Relaxed crystal structures

TlAuF4 (I4/mcm), relaxed in r2SCAN+rVV10:
{"group": "I4/mcm", "cell": {"a": 5.907, "c": 12.139}, "sites": [["Tl", "4a", 0, 0, 0.25], ["Au", "4d", 0, 0.5, 0], ["F", "16l", 0.1652, 0.6652, 0.1121]]}

TlAlF4 (I4/mcm), relaxed in r2SCAN+rVV10:
{"group": "I4/mcm", "cell": {"a": 5.062, "c": 12.588}, "sites": [["Tl", "4b", 0, 0.5, 0.25], ["Al", "4c", 0, 0, 0], ["F", "8h", 0.2, 0.7, 0], ["F", "8f", 0, 0, 0.1405]]}

TlAlSi2S6 (I4/mcm), relaxed in r2SCAN+rVV10:
{"group": "I4/mcm", "cell": {"a": 7.79, "c": 17.002}, "sites": [["Tl", "4a", 0, 0, 0.25], ["Al", "4b", 0, 0.5, 0.25], ["Si", "8g", 0, 0.5, 0.0819], ["S", "8h", 0.1471, 0.6471, 0], ["S", "16l", 0.3489, 0.8489, 0.1609]]}

TlAl2PS6 (I4/mcm), relaxed in r2SCAN+rVV10:
{"group": "I4/mcm", "cell": {"a": 7.889, "c": 17.264}, "sites": [["Tl", "4a", 0, 0, 0.25], ["P", "4b", 0, 0.5, 0.25], ["Al", "8g", 0, 0.5, 0.0774], ["S", "8h", 0.1568, 0.6568, 0], ["S", "16l", 0.3563, 0.8563, 0.175]]}

TlAlSi2O6 (I4/mcm), relaxed in r2SCAN+rVV10:
{"group": "I4/mcm", "cell": {"a": 6.741, "c": 14.313}, "sites": [["Tl", "4a", 0, 0, 0.25], ["Al", "4b", 0, 0.5, 0.25], ["Si", "8g", 0, 0.5, 0.0817], ["O", "8h", 0.1237, 0.6237, 0], ["O", "16l", 0.3725, 0.8725, 0.1595]]}

TlTa2O4F3 (I4/mcm), relaxed in r2SCAN+rVV10:
{"group": "I4/mcm", "cell": {"a": 5.384, "c": 21.022}, "sites": [["Tl", "4b", 0, 0.5, 0.25], ["Ta", "8f", 0, 0, 0.0972], ["O", "16l", 0.2051, 0.7051, 0.0979], ["F", "4c", 0, 0, 0], ["F", "8f", 0, 0, 0.1906]]}

TlAlSi2S6 (P1), relaxed in r2SCAN+rVV10:
{"group": "P1", "cell": {"a": 6.207, "b": 6.084, "c": 6.26, "alpha": 98.24, "beta": 101.23, "gamma": 100.82}, "sites": [["Tl", "1a", 0, 0, 0], ["Al", "1a", 0.1878, 0.4635, 0.5938], ["Si", "1a", 0.5995, 0.1929, 0.4503], ["Si", "1a", 0.449, 0.6187, 0.1736], ["S", "1a", 0.4235, 0.7343, 0.8689], ["S", "1a", 0.8595, 0.4091, 0.7044], ["S", "1a", 0.7127, 0.8777, 0.4024], ["S", "1a", 0.5656, 0.3064, 0.1375], ["S", "1a", 0.1351, 0.5721, 0.2609], ["S", "1a", 0.2919, 0.1297, 0.5493]]}

TlAlSi2S6 (P1), relaxed in r2SCAN+rVV10:
{"group": "P1", "cell": {"a": 6.232, "b": 6.144, "c": 12.365, "alpha": 99.26, "beta": 99.87, "gamma": 101.1}, "sites": [["Tl", "1a", 0, 0, 0], ["Tl", "1a", -0.0179, 0.002, 0.5134], ["Al", "1a", 0.1748, 0.4582, 0.3086], ["Si", "1a", 0.5865, 0.191, 0.2341], ["Si", "1a", 0.4377, 0.611, 0.096], ["Si", "1a", 0.1727, 0.4557, 0.8109], ["Al", "1a", 0.5904, 0.1919, 0.7338], ["Si", "1a", 0.4447, 0.6112, 0.5999], ["S", "1a", 0.3918, 0.7342, 0.4487], ["S", "1a", 0.8433, 0.4041, 0.3629], ["S", "1a", 0.6997, 0.878, 0.2039], ["S", "1a", 0.5611, 0.306, 0.0771], ["S", "1a", 0.1272, 0.5685, 0.1421], ["S", "1a", 0.2757, 0.1257, 0.2809], ["S", "1a", 0.4128, 0.7173, 0.9376], ["S", "1a", 0.8689, 0.4285, 0.867], ["S", "1a", 0.7019, 0.8628, 0.7132], ["S", "1a", 0.5347, 0.2975, 0.5687], ["S", "1a", 0.1306, 0.573, 0.6556], ["S", "1a", 0.2649, 0.1423, 0.794]]}
